Relaxed point defects in KTlS3 (Cmc21)

Each is one defect in a periodic cell, named by the atoms that it adds and removes. Nearby atoms may have rearranged, and its site needn't be the most stable one. Unless it was free, the lattice is the bulk crystal's, which may come from another functional.

Tl in place of one K atom (K9S30Tl11, charge -2), loosely relaxed in r2SCAN+rVV10:
50
Lattice="0 -10.0379 0 -7.187 0 7.2135 -10.7804 -5.0189 -7.2135" pbc="T T T"
S -10.711 -7.154 -6.847
Tl -10.862 -10.824 -5.66
S -8.849 -8.431 -4.475
S -12.506 -13.413 -4.402
S -12.718 -8.442 -4.427
S -8.997 -13.556 -4.336
K -7.235 -11.061 -3.576
K -10.81 -6.025 -3.637
S -7.211 -7.912 -3.27
S -10.761 -12.9 -3.242
S -14.361 -7.952 -3.242
Tl -14.327 -14.351 -2.097
Tl -10.75 -9.318 -2.064
Tl -3.474 -9.346 -2.089
Tl -7.143 -4.276 -2.053
S -1.96 -6.681 -0.87
S -16.104 -11.622 -0.8
S -12.72 -11.648 -0.844
S -8.87 -11.629 -0.763
S -5.515 -11.616 -0.82
S -16.272 -6.657 -0.842
S -12.398 -6.643 -0.809
S -9.11 -6.609 -0.841
S -5.269 -6.58 -0.798
S -1.602 -1.676 -0.788
Tl -17.944 -13.972 0.01
K -14.34 -9.007 0.03
K -7.159 -8.99 0.029
K -10.79 -3.979 -0.021
K -3.588 -3.977 0.007
S -14.383 -12.152 0.37
S -10.743 -7.117 0.365
S -3.609 -7.118 0.376
S -7.149 -2.098 0.384
Tl -10.834 -10.746 1.476
Tl -3.593 -10.625 1.459
Tl -14.448 -5.601 1.487
Tl -7.24 -5.709 1.581
S -8.908 -8.492 2.759
S -9.092 -3.457 2.789
S -5.233 -3.361 2.761
S -12.424 -3.325 2.783
S -5.416 -8.552 2.882
S -12.696 -8.496 2.869
K -10.828 -6.056 3.593
K -3.649 -6.05 3.628
K -7.203 -1.015 3.651
S -7.206 -7.85 3.884
S -10.737 -2.933 3.99
Tl -7.156 -4.319 5.157

Tl in place of one K atom (K9S30Tl11, charge -1, atomic moments summing to 0.5 μB), relaxed in r2SCAN+rVV10:
50
Lattice="0 -10.0379 0 -7.187 0 7.2135 -10.7804 -5.0189 -7.2135" pbc="T T T"
S -10.732 -7.148 -6.83
Tl -10.867 -10.807 -5.711
S -8.821 -8.362 -4.462
S -12.442 -13.358 -4.41
S -12.719 -8.413 -4.398
S -9.059 -13.477 -4.337
K -7.225 -11.037 -3.581
K -10.812 -6.003 -3.629
S -10.759 -12.915 -3.201
S -14.37 -7.937 -3.222
S -7.187 -7.909 -3.231
Tl -14.326 -14.351 -2.124
Tl -10.734 -9.31 -2.109
Tl -3.481 -9.347 -2.13
Tl -7.137 -4.277 -2.092
S -16.301 -6.706 -0.854
S -1.959 -6.691 -0.852
S -16.06 -11.651 -0.775
S -12.725 -11.667 -0.84
S -8.841 -11.656 -0.758
S -5.53 -11.656 -0.823
S -12.411 -6.663 -0.799
S -9.129 -6.639 -0.843
S -5.259 -6.61 -0.785
S -1.613 -1.698 -0.794
Tl -17.942 -14 0.004
K -14.34 -9.038 0.03
K -7.16 -9.015 0.013
K -10.786 -4.001 0.001
K -3.583 -4.013 0.016
S -14.367 -12.164 0.385
S -10.754 -7.119 0.384
S -3.599 -7.144 0.387
S -7.156 -2.094 0.406
Tl -10.845 -10.765 1.472
Tl -14.481 -5.695 1.475
Tl -7.26 -5.746 1.508
Tl -3.609 -0.671 1.454
S -8.837 -8.385 2.752
S -9.113 -3.413 2.816
S -12.413 -3.312 2.781
S -5.23 -3.335 2.765
S -12.698 -8.453 2.859
S -5.473 -8.473 2.857
K -7.212 -11.031 3.64
K -10.823 -6.031 3.608
K -3.64 -6.025 3.622
S -7.179 -7.88 3.957
S -10.759 -2.92 4.009
Tl -7.142 -4.309 5.094

Tl in place of one S atom (K10S29Tl11, charge +1), loosely relaxed in r2SCAN+rVV10:
50
Lattice="0 -10.0379 0 -7.187 0 7.2135 -10.7804 -5.0189 -7.2135" pbc="T T T"
K -10.764 -14.034 -7.051
S -10.838 -7.205 -6.765
Tl -10.804 -10.453 -5.987
S -8.829 -13.67 -4.477
S -12.767 -8.32 -4.396
S -8.78 -8.271 -4.432
S -12.68 -13.719 -4.309
K -7.239 -11.057 -3.672
K -10.731 -5.978 -3.581
Tl -10.741 -12.374 -3.324
S -14.415 -7.913 -3.209
S -7.172 -7.955 -3.149
Tl -7.048 -4.39 -2.267
Tl -14.443 -14.574 -2.2
Tl -10.786 -9.117 -2.182
Tl -3.6 -9.351 -2.102
S -5.69 -11.766 -0.896
S -12.583 -11.473 -0.898
S -8.977 -11.557 -0.79
S -16.412 -6.777 -0.777
S -12.314 -6.741 -0.799
S -9.085 -6.664 -0.754
S -5.233 -6.695 -0.754
S -15.934 -11.599 -0.748
S -1.955 -6.642 -0.714
S -1.685 -1.685 -0.725
K -3.676 -4.013 0.046
K -7.164 -9.075 0.094
K -14.317 -8.99 0.071
K -10.779 -4.007 0.106
S -14.198 -12.204 0.2
S -7.32 -2.19 0.272
S -3.601 -7.199 0.435
S -10.708 -7.116 0.453
Tl -3.622 -10.619 1.436
Tl -14.488 -5.712 1.444
Tl -7.17 -5.811 1.499
Tl -10.854 -10.7 1.588
S -8.871 -8.332 2.843
S -12.332 -3.261 2.797
S -9.071 -3.345 2.85
S -5.273 -3.315 2.8
S -5.613 -8.355 2.932
S -12.712 -8.321 2.869
K -3.59 -6.058 3.591
K -7.234 -11.003 3.684
K -10.767 -5.972 3.708
S -10.714 -2.881 4.036
S -7.262 -7.932 4.106
Tl -7.122 -4.314 4.976

Tl in place of one S atom (K10S29Tl11, charge -1), loosely relaxed in r2SCAN+rVV10:
50
Lattice="0 -10.0379 0 -7.187 0 7.2135 -10.7804 -5.0189 -7.2135" pbc="T T T"
K -10.738 -14.026 -7.046
S -10.79 -7.162 -6.797
Tl -10.865 -10.404 -6.072
S -12.688 -13.746 -4.426
S -8.89 -13.702 -4.387
S -12.752 -8.399 -4.356
S -8.812 -8.39 -4.449
K -14.327 -11.1 -3.628
K -7.272 -11.08 -3.64
K -10.767 -6.017 -3.605
Tl -10.805 -12.202 -3.387
S -14.41 -7.943 -3.187
S -7.174 -7.939 -3.226
Tl -7.189 -4.265 -2.179
Tl -14.29 -14.373 -2.138
Tl -3.534 -9.403 -2.097
Tl -10.702 -9.163 -2.042
S -12.71 -11.728 -0.875
S -5.625 -11.7 -0.936
S -8.869 -11.691 -0.776
S -16.367 -6.745 -0.82
S -2.035 -6.718 -0.804
S -12.338 -6.573 -0.822
S -5.293 -6.566 -0.766
S -9.074 -6.549 -0.774
S -15.986 -11.602 -0.711
S -1.655 -1.621 -0.742
K -14.242 -8.984 0.021
K -7.169 -9.021 -0.001
K -3.655 -3.973 0.034
K -10.742 -4.001 0.132
S -14.322 -12.138 0.427
S -3.671 -7.19 0.401
S -10.728 -7.065 0.398
S -7.171 -2.062 0.389
Tl -10.863 -10.77 1.471
Tl -7.186 -5.781 1.496
Tl -14.482 -5.703 1.54
Tl -3.629 -0.645 1.539
S -8.879 -8.397 2.787
S -5.268 -3.469 2.847
S -12.339 -3.279 2.803
S -12.684 -8.49 2.882
S -5.605 -8.336 2.92
S -9.057 -3.379 2.872
K -10.832 -6.017 3.649
K -7.152 -0.988 3.635
S -10.714 -2.887 4.039
S -7.286 -7.929 4.057
Tl -7.112 -4.34 5.013

S in place of one K atom (K9S31Tl10, charge +1), relaxed in r2SCAN+rVV10:
50
Lattice="0 -10.0379 0 -7.187 0 7.2135 -10.7804 -5.0189 -7.2135" pbc="T T T"
S -10.734 -7.022 -6.844
Tl -10.691 -11.449 -6.035
S -8.799 -8.172 -4.48
S -12.748 -8.222 -4.384
S -9.129 -13.379 -4.307
S -12.416 -13.345 -4.128
K -7.253 -10.962 -3.558
K -14.227 -10.931 -3.543
K -10.786 -5.923 -3.532
S -7.176 -7.875 -3.214
S -14.402 -7.796 -3.219
S -10.722 -12.866 -3.055
Tl -3.485 -9.667 -2.282
Tl -10.679 -9.256 -2.281
Tl -14.536 -14.418 -2.108
Tl -7.141 -4.214 -2.11
S -15.725 -11.882 -0.882
S -2.221 -7.13 -0.896
S -1.536 -2.095 -0.892
S -5.524 -11.709 -0.791
S -16.309 -6.708 -0.838
S -9.16 -6.644 -0.801
S -5.365 -6.516 -0.771
S -8.795 -11.67 -0.691
S -12.479 -11.41 -0.725
S -12.443 -6.663 -0.749
S -1.082 -8.704 -0.357
K -7.135 -9.016 -0.002
K -14.396 -9.045 0.074
K -10.83 -3.989 0.055
K -3.646 -4.063 0.19
S -14.095 -12.19 0.331
S -10.786 -7.15 0.386
S -3.875 -7.201 0.464
S -7.126 -2.098 0.455
Tl -3.179 -0.567 1.312
Tl -10.698 -10.729 1.528
Tl -14.529 -5.666 1.465
Tl -7.347 -5.694 1.471
S -5.447 -8.221 2.686
S -12.734 -8.405 2.829
S -8.707 -8.216 2.826
S -12.353 -3.186 2.831
S -9.094 -3.424 2.879
S -5.268 -3.372 2.874
K -10.913 -6.048 3.58
K -7.172 -10.996 3.651
S -7.014 -7.936 3.971
S -10.725 -3.017 4.095
Tl -7.085 -4.464 5.016

S in place of one K atom (K9S31Tl10, charge -1), loosely relaxed in r2SCAN+rVV10:
50
Lattice="0 -10.0379 0 -7.187 0 7.2135 -10.7804 -5.0189 -7.2135" pbc="T T T"
S -10.884 -5.079 -6.355
Tl -10.815 -11.256 -5.928
S -12.689 -8.229 -4.504
S -8.835 -8.102 -4.485
S -12.452 -13.273 -4.159
S -9.115 -13.259 -4.108
K -14.333 -10.976 -3.537
K -7.273 -10.909 -3.504
K -10.804 -5.88 -3.352
S -14.368 -7.887 -3.323
S -7.167 -7.789 -3.26
S -10.802 -12.805 -2.975
Tl -10.793 -9.237 -2.181
Tl -3.318 -9.39 -2.112
Tl -7.028 -4.295 -2.119
Tl -14.562 -14.364 -2.049
S -16.336 -6.912 -1.199
S -5.621 -11.8 -0.881
S -2.012 -6.859 -0.899
S -15.903 -11.87 -0.815
S -12.646 -11.458 -0.7
S -8.914 -11.545 -0.674
S -12.387 -6.748 -0.733
S -9.09 -6.62 -0.747
S -5.263 -6.571 -0.734
K -7.046 -9.039 -0.021
K -3.582 -4.04 0.049
S -0.027 -1.888 0.013
K -14.406 -8.977 0.113
K -10.872 -4.005 0.063
S -10.726 -7.172 0.439
S -3.605 -7.15 0.403
S -7.225 -2.136 0.385
S -14.277 -12.068 0.458
Tl -15.037 -5.489 1.383
Tl -3.069 -0.575 1.405
Tl -7.263 -5.767 1.475
Tl -10.796 -10.722 1.584
S -5.45 -8.408 2.83
S -8.722 -8.314 2.766
S -9.193 -3.5 2.805
S -5.225 -3.485 2.752
S -12.481 -3.272 2.752
S -12.718 -8.495 2.87
K -7.158 -11.087 3.395
K -10.914 -6.086 3.584
S -7.097 -8.028 4.045
S -10.834 -3.036 4.003
Tl -7.173 -4.592 4.916
S -8.839 -1.97 5.992

S in place of one K atom (K9S31Tl10, charge -3), relaxed in r2SCAN+rVV10:
50
Lattice="0 -10.0379 0 -7.187 0 7.2135 -10.7804 -5.0189 -7.2135" pbc="T T T"
S -10.88 -7.64 -7.072
Tl -10.801 -11.616 -6.023
S -12.7 -8.324 -4.463
S -8.887 -8.225 -4.436
S -9.165 -13.364 -3.932
S -12.532 -13.419 -3.754
K -7.359 -10.928 -3.527
K -10.804 -5.931 -3.522
S -14.36 -7.903 -3.289
S -7.213 -7.785 -3.271
S -10.803 -12.753 -2.798
Tl -10.821 -9.258 -2.245
Tl -7.017 -4.317 -2.142
Tl -14.61 -14.521 -1.984
S -16.462 -7.239 -1.101
S -1.705 -2.123 -1.051
S -15.795 -11.779 -0.959
S -2.042 -6.289 -1.024
S -5.718 -11.805 -0.921
S -12.36 -6.71 -0.802
S -9.104 -6.48 -0.826
S -5.286 -6.496 -0.715
S -8.965 -11.351 -0.568
S -12.554 -11.295 -0.541
K -6.925 -8.992 -0.15
K -10.958 -3.935 0.08
K -3.748 -3.94 0.136
K -14.314 -8.903 0.24
S -3.522 -7.074 0.23
S -0.333 -9.238 0.298
S -14.263 -12.007 0.418
S -10.704 -7.102 0.377
S -7.273 -2.039 0.422
Tl -15.775 -5.257 0.986
Tl -2.687 -0.426 1.32
Tl -7.358 -5.559 1.388
Tl -10.732 -10.64 1.838
S -8.485 -8.104 2.486
S -5.234 -8.731 2.729
S -9.297 -3.432 2.79
S -5.225 -3.438 2.766
S -12.571 -3.333 2.764
S -12.734 -8.555 2.955
K -10.945 -6.142 3.534
K -3.576 -5.997 3.533
K -7.191 -1.074 3.546
S -6.859 -7.944 3.777
S -10.925 -3.073 4.036
Tl -7.046 -4.611 4.927
Tl -9.495 -9.162 5.457

S in place of one K atom (K9S31Tl10, charge -2, atomic moments summing to 0.7 μB), loosely relaxed in r2SCAN+rVV10:
50
Lattice="0 -10.0379 0 -7.187 0 7.2135 -10.7804 -5.0189 -7.2135" pbc="T T T"
S -10.89 -7.56 -7.08
S -11.057 -14.314 -6.911
Tl -10.783 -11.668 -6.021
S -12.73 -8.244 -4.46
S -8.883 -8.15 -4.484
S -9.151 -13.346 -3.924
S -12.547 -13.404 -3.766
K -7.354 -10.917 -3.53
K -10.799 -5.905 -3.471
S -14.393 -7.866 -3.289
S -7.219 -7.781 -3.293
S -10.808 -12.761 -2.804
Tl -10.825 -9.22 -2.233
Tl -7.016 -4.342 -2.166
Tl -14.615 -14.531 -1.994
S -16.476 -7.263 -1.066
S -1.692 -2.178 -1.062
S -15.783 -11.822 -0.955
S -2.048 -6.359 -1.015
S -5.752 -11.834 -0.906
S -12.352 -6.709 -0.782
S -9.078 -6.493 -0.812
S -5.275 -6.506 -0.734
S -9.007 -11.37 -0.584
S -12.556 -11.306 -0.597
K -6.948 -9.001 -0.141
K -3.753 -3.955 0.139
K -10.942 -3.941 0.099
K -14.303 -8.911 0.221
S -3.538 -7.094 0.251
S -14.238 -12.021 0.406
S -10.687 -7.113 0.376
S -7.327 -2.065 0.408
Tl -15.685 -5.228 1.067
Tl -2.685 -10.403 1.364
Tl -7.347 -5.565 1.351
Tl -10.755 -10.634 1.818
S -8.491 -8.092 2.513
S -5.248 -8.672 2.744
S -5.246 -3.459 2.782
S -9.272 -3.413 2.815
S -12.548 -3.294 2.772
S -12.742 -8.522 2.925
K -10.938 -6.134 3.525
K -7.159 -1.061 3.524
K -3.547 -5.979 3.555
S -6.882 -7.96 3.819
S -10.913 -3.074 4.045
Tl -7.098 -4.695 4.82
Tl -9.522 -9.187 5.447

S in place of one Tl atom (K10S31Tl9, charge +1), relaxed in r2SCAN+rVV10:
50
Lattice="0 -10.0379 0 -7.187 0 7.2135 -10.7804 -5.0189 -7.2135" pbc="T T T"
K -10.594 -13.883 -7.077
S -10.793 -7.061 -6.785
S -8.819 -8.222 -4.495
S -12.371 -13.501 -4.435
S -9.046 -13.487 -4.38
S -12.677 -8.259 -4.327
K -14.119 -11.031 -3.846
K -7.368 -10.988 -3.624
K -10.755 -5.989 -3.42
S -10.735 -12.94 -3.323
S -7.236 -7.883 -3.196
S -14.332 -7.955 -3.145
Tl -3.639 -9.611 -2.308
Tl -10.687 -9.315 -2.271
Tl -14.407 -14.438 -2.21
Tl -7.178 -4.248 -2.131
S -15.613 -11.971 -1.07
S -5.553 -11.673 -0.798
S -12.421 -11.481 -0.819
S -2.128 -7.036 -0.761
S -16.367 -6.736 -0.803
S -8.822 -11.699 -0.694
S -12.405 -6.793 -0.712
S -9.136 -6.603 -0.685
S -5.417 -6.424 -0.731
S -1.651 -1.499 -0.686
K -14.442 -9.141 0.046
K -7.168 -8.996 0.018
K -10.869 -4.024 0.069
K -3.513 -4.007 0.051
S -14.061 -12.199 0.247
S -3.889 -7.366 0.311
S -0.956 -5.775 0.326
S -7.149 -2.107 0.444
S -10.757 -7.193 0.467
Tl -10.734 -10.762 1.494
Tl -14.428 -5.784 1.473
Tl -3.614 -0.709 1.489
Tl -7.282 -5.663 1.584
S -5.112 -3.157 2.734
S -5.557 -8.356 2.815
S -12.405 -3.197 2.846
S -12.76 -8.411 2.89
S -8.797 -8.23 2.873
S -9.146 -3.417 2.938
K -10.923 -6.006 3.688
K -7.256 -1.022 3.664
S -7.141 -7.973 4.074
S -10.781 -2.941 4.111
Tl -6.899 -4.529 5.135

S in place of one Tl atom (K10S31Tl9, charge +3), relaxed in r2SCAN+rVV10:
50
Lattice="0 -10.0379 0 -7.187 0 7.2135 -10.7804 -5.0189 -7.2135" pbc="T T T"
K -10.774 -14.133 -7.096
S -10.84 -7.256 -6.844
S -10.702 -10.762 -6.672
S -12.751 -8.345 -4.394
S -8.805 -8.33 -4.378
S -9.096 -13.511 -4.271
S -12.389 -13.421 -4.314
K -7.22 -11.025 -3.557
K -10.813 -6.047 -3.522
S -10.745 -12.948 -3.2
S -14.355 -7.85 -3.195
S -7.221 -7.89 -3.123
Tl -10.763 -9.394 -2.314
Tl -3.649 -9.446 -2.264
Tl -14.294 -14.451 -2.113
Tl -7.096 -4.415 -2.147
S -13.149 -11.895 -0.788
S -5.581 -11.731 -0.848
S -8.859 -11.554 -0.779
S -4.632 -6.993 -0.807
S -16.406 -6.892 -0.815
S -9.181 -6.728 -0.804
S -1.674 -1.772 -0.79
S -12.43 -6.732 -0.739
S -16.246 -11.482 -0.503
S -1.582 -6.391 -0.503
K -10.816 -3.98 -0.055
K -14.271 -9.094 0.149
K -7.068 -8.971 0.052
K -3.706 -4.074 0.08
S -10.785 -7.132 0.438
S -7.216 -2.059 0.36
S -14.508 -12.326 0.681
S -3.242 -7.329 0.656
Tl -10.771 -10.65 1.379
Tl -14.454 -5.818 1.448
Tl -7.435 -5.65 1.399
Tl -3.654 -0.73 1.432
S -12.561 -3.466 2.715
S -9.266 -3.128 2.697
S -8.73 -8.132 2.772
S -5.201 -3.117 2.751
S -5.431 -8.362 2.888
S -12.745 -8.248 2.919
K -7.262 -10.901 3.636
K -10.729 -5.923 3.599
K -3.59 -5.933 3.599
S -10.95 -2.885 3.885
S -7.086 -7.829 3.994
Tl -7.158 -4.21 4.693

S in place of one Tl atom (K10S31Tl9, charge -1), loosely relaxed in r2SCAN+rVV10:
50
Lattice="0 -10.0379 0 -7.187 0 7.2135 -10.7804 -5.0189 -7.2135" pbc="T T T"
K -10.753 -13.709 -6.968
S -10.758 -9.046 -6.764
S -10.774 -7.032 -6.781
S -8.762 -8.302 -4.371
S -12.455 -13.577 -4.347
S -9.111 -13.561 -4.284
S -12.707 -8.406 -4.315
K -14.223 -11.088 -3.724
K -7.321 -11.047 -3.615
K -10.814 -6.063 -3.437
S -10.803 -12.961 -3.218
S -14.36 -7.961 -3.132
S -7.157 -7.902 -3.1
Tl -10.735 -9.407 -2.262
Tl -3.514 -9.425 -2.227
Tl -14.39 -14.422 -2.146
Tl -7.128 -4.306 -2.077
S -2.142 -6.944 -1.054
S -15.787 -11.935 -1.041
S -5.586 -11.808 -0.794
S -12.59 -11.491 -0.789
S -8.85 -11.656 -0.687
S -12.437 -6.768 -0.694
S -9.144 -6.65 -0.736
S -5.331 -6.509 -0.688
S -16.344 -6.373 -0.715
S -1.623 -1.371 -0.691
K -14.623 -9.057 -0.008
K -7.115 -9.061 -0.013
K -3.299 -4.059 0.001
K -10.865 -4.015 0.006
S -14.241 -12.136 0.323
S -3.646 -7.183 0.35
S -10.765 -7.183 0.47
S -7.195 -2.148 0.472
Tl -7.278 -5.718 1.445
Tl -10.78 -10.763 1.516
Tl -14.393 -5.805 1.597
Tl -3.753 -0.833 1.561
S -8.784 -8.402 2.742
S -5.516 -8.484 2.788
S -5.168 -3.381 2.801
S -12.477 -3.321 2.811
S -12.722 -8.457 2.914
S -9.213 -3.388 2.87
K -10.895 -6.028 3.568
K -7.2 -1.163 3.705
S -7.156 -8.144 4.011
S -10.849 -2.936 4.056
Tl -7.141 -4.933 4.845

S in place of one Tl atom (K10S31Tl9, charge -3), loosely relaxed in r2SCAN+rVV10:
50
Lattice="0 -10.0379 0 -7.187 0 7.2135 -10.7804 -5.0189 -7.2135" pbc="T T T"
K -10.729 -13.573 -6.948
S -10.794 -6.724 -6.669
S -10.662 -10.479 -5.863
S -8.621 -8.056 -4.477
S -12.471 -13.754 -4.361
S -12.857 -8.243 -4.359
S -9.101 -13.709 -4.209
K -7.451 -10.992 -3.806
K -10.796 -6.192 -3.329
S -10.843 -13.136 -3.22
Tl -10.706 -9.893 -3.225
S -14.542 -7.962 -3.177
S -7.019 -7.724 -3.201
Tl -3.484 -9.518 -2.251
Tl -14.434 -14.552 -2.188
Tl -7.126 -4.282 -1.994
S -15.674 -11.994 -1.266
S -2.257 -7.007 -1.211
S -12.527 -11.394 -0.895
S -5.605 -11.735 -0.828
S -8.848 -11.517 -0.784
S -16.361 -6.586 -0.766
S -12.44 -6.727 -0.667
S -1.661 -1.251 -0.661
S -9.098 -6.452 -0.644
S -5.363 -6.291 -0.541
K -7.113 -8.904 -0.071
K -14.52 -9.08 -0.001
K -3.185 -4.04 0
K -10.946 -3.947 -0.023
S -14.185 -12.151 0.151
S -3.663 -7.184 0.286
S -10.732 -7.173 0.442
S -7.232 -2.035 0.43
Tl -10.726 -10.651 1.37
Tl -14.487 -5.658 1.444
Tl -3.727 -0.829 1.527
Tl -7.316 -5.672 1.859
S -5.261 -3.435 2.688
S -9.296 -3.282 2.687
S -5.513 -8.541 2.782
S -8.776 -8.441 2.765
S -12.557 -3.307 2.836
S -12.64 -8.52 2.887
K -3.332 -6.07 3.321
K -10.945 -5.996 3.488
K -7.203 -1.207 3.73
S -7.138 -8.137 4.012
S -10.861 -2.915 3.987
Tl -7.079 -4.774 5.997

S in place of one Tl atom (K10S31Tl9, charge +2, atomic moments summing to 0.7 μB), loosely relaxed in r2SCAN+rVV10:
50
Lattice="0 -10.0379 0 -7.187 0 7.2135 -10.7804 -5.0189 -7.2135" pbc="T T T"
K -10.762 -14.118 -7.087
S -10.842 -7.198 -6.832
S -10.683 -10.78 -6.667
S -12.743 -8.348 -4.393
S -8.835 -8.345 -4.377
S -12.393 -13.467 -4.314
S -9.099 -13.52 -4.255
K -14.339 -10.982 -3.606
K -7.245 -11.018 -3.546
K -10.802 -6.04 -3.515
S -10.758 -12.894 -3.201
S -14.363 -7.885 -3.189
S -7.227 -7.879 -3.149
Tl -3.668 -9.484 -2.272
Tl -10.754 -9.377 -2.281
Tl -14.286 -14.494 -2.122
Tl -7.122 -4.409 -2.117
S -5.581 -11.724 -0.855
S -13.115 -11.885 -0.774
S -8.847 -11.545 -0.769
S -4.639 -6.988 -0.829
S -16.411 -6.849 -0.829
S -9.169 -6.7 -0.812
S -1.682 -1.717 -0.789
S -12.43 -6.696 -0.747
S -16.22 -11.503 -0.491
S -1.578 -6.408 -0.483
K -10.821 -3.973 -0.088
K -7.053 -8.954 0.028
K -14.293 -9.068 0.128
K -3.683 -4.068 0.068
S -10.778 -7.112 0.437
S -7.201 -2.027 0.399
S -3.26 -7.343 0.645
S -14.478 -12.328 0.696
Tl -10.745 -10.619 1.346
Tl -7.462 -5.616 1.417
Tl -14.464 -5.821 1.46
Tl -3.644 -0.752 1.453
S -12.574 -3.478 2.695
S -9.292 -3.141 2.68
S -8.716 -8.152 2.751
S -5.217 -3.182 2.756
S -5.426 -8.387 2.882
S -12.745 -8.309 2.907
K -7.251 -10.907 3.634
K -10.764 -5.959 3.574
S -10.97 -2.892 3.882
S -7.078 -7.816 3.986
Tl -7.165 -4.199 4.741

S in place of one Tl atom (K10S31Tl9, charge -2, atomic moments summing to 0.6 μB), loosely relaxed in r2SCAN+rVV10:
50
Lattice="0 -10.0379 0 -7.187 0 7.2135 -10.7804 -5.0189 -7.2135" pbc="T T T"
K -10.761 -13.741 -6.977
S -10.8 -6.934 -6.717
S -10.673 -9.82 -6.128
S -12.496 -13.722 -4.384
S -12.833 -8.384 -4.359
S -8.587 -8.201 -4.414
S -9.108 -13.634 -4.275
K -7.284 -11.012 -3.706
K -10.793 -6.196 -3.375
S -10.852 -13.113 -3.259
Tl -10.697 -9.89 -3.131
S -14.477 -7.932 -3.147
S -7.011 -7.747 -3.109
Tl -14.399 -14.528 -2.166
Tl -3.467 -9.472 -2.244
Tl -7.127 -4.279 -2.024
S -15.77 -12.042 -1.137
S -2.191 -7.021 -1.123
S -12.595 -11.407 -0.89
S -5.602 -11.745 -0.841
S -8.848 -11.522 -0.803
S -12.444 -6.699 -0.669
S -16.366 -6.524 -0.698
S -9.106 -6.434 -0.667
S -1.649 -1.41 -0.657
S -5.34 -6.356 -0.555
K -14.578 -9.077 -0.016
K -7.133 -8.919 -0.045
K -3.22 -4.084 -0.015
K -10.941 -3.925 -0.026
S -14.215 -12.137 0.221
S -3.65 -7.201 0.336
S -10.734 -7.143 0.438
S -7.232 -2.034 0.418
Tl -10.721 -10.637 1.351
Tl -14.424 -5.747 1.539
Tl -3.794 -0.865 1.506
Tl -7.336 -5.643 1.768
S -5.223 -3.374 2.73
S -9.296 -3.231 2.712
S -5.504 -8.576 2.799
S -8.773 -8.365 2.753
S -12.545 -3.354 2.828
S -12.606 -8.458 2.955
K -3.492 -6.104 3.42
K -10.86 -5.97 3.545
K -7.219 -1.18 3.727
S -7.133 -8.154 4.013
S -10.879 -2.893 3.995
Tl -7.121 -4.858 5.557
